Relaxed crystal structures

ZrN (P63/mmc), relaxed in PBEsol:
{"group": "P6_3/mmc", "cell": {"a": 3.169, "c": 5.642}, "sites": [["Zr", "2a", 0, 0, 0], ["N", "2c", "1/3", "2/3", 0.25]]}

Zr5N6 (Cmcm), relaxed in r2SCAN:
{"group": "Cmcm", "cell": {"a": 3.147, "b": 10.647, "c": 16.105}, "sites": [["Zr", "8f", 0, 0.6036, 0.1385], ["Zr", "8f", 0, 0.8658, 0.0471], ["Zr", "4c", 0, 0.3541, 0.25], ["N", "8f", 0, 0.2291, 0.0854], ["N", "8f", 0, 0.9586, 0.1667], ["N", "4c", 0, 0.7083, 0.25], ["N", "4b", 0, 0.5, 0]]}

Zr7N8 (Cmcm), relaxed in r2SCAN:
{"group": "Cmcm", "cell": {"a": 3.167, "b": 10.657, "c": 21.652}, "sites": [["Zr", "4c", 0, 0.079, 0.25], ["Zr", "8f", 0, 0.3289, 0.1668], ["Zr", "8f", 0, 0.5921, 0.098], ["Zr", "8f", 0, 0.8623, 0.0311], ["N", "4c", 0, 0.4332, 0.25], ["N", "8f", 0, 0.6845, 0.1881], ["N", "8f", 0, 0.9555, 0.1281], ["N", "8f", 0, 0.23, 0.0673], ["N", "4b", 0, 0.5, 0]]}

Zr8N9 (Cmcm), relaxed in r2SCAN:
{"group": "Cmcm", "cell": {"a": 3.176, "b": 10.683, "c": 24.394}, "sites": [["Zr", "4c", 0, 0.9427, 0.25], ["Zr", "8f", 0, 0.1924, 0.1765], ["Zr", "8f", 0, 0.4547, 0.1152], ["Zr", "8f", 0, 0.7244, 0.0553], ["Zr", "4a", 0, 0, 0], ["N", "4c", 0, 0.2964, 0.25], ["N", "8f", 0, 0.5476, 0.195], ["N", "8f", 0, 0.8181, 0.1416], ["N", "8f", 0, 0.0925, 0.088], ["N", "8f", 0, 0.3641, 0.0302]]}

Zr6N7 (Cmcm), relaxed in r2SCAN:
{"group": "Cmcm", "cell": {"a": 3.161, "b": 10.628, "c": 18.886}, "sites": [["Zr", "4a", 0, 0, 0], ["Zr", "8f", 0, 0.7289, 0.0754], ["Zr", "8f", 0, 0.4652, 0.1542], ["Zr", "4c", 0, 0.2141, 0.25], ["N", "8f", 0, 0.3671, 0.0392], ["N", "8f", 0, 0.0933, 0.1113], ["N", "8f", 0, 0.8208, 0.179], ["N", "4c", 0, 0.5698, 0.25]]}

Zr16N15 (Im-3m), relaxed in r2SCAN:
{"group": "Im-3m", "cell": {"a": 9.172}, "sites": [["N", "6b", 0, 0.5, 0.5], ["N", "24h", 0, 0.2518, 0.2518], ["Zr", "12e", 0.2519, 0, 0], ["Zr", "12d", 0.25, 0, 0.5], ["Zr", "8c", 0.25, 0.25, 0.25]]}
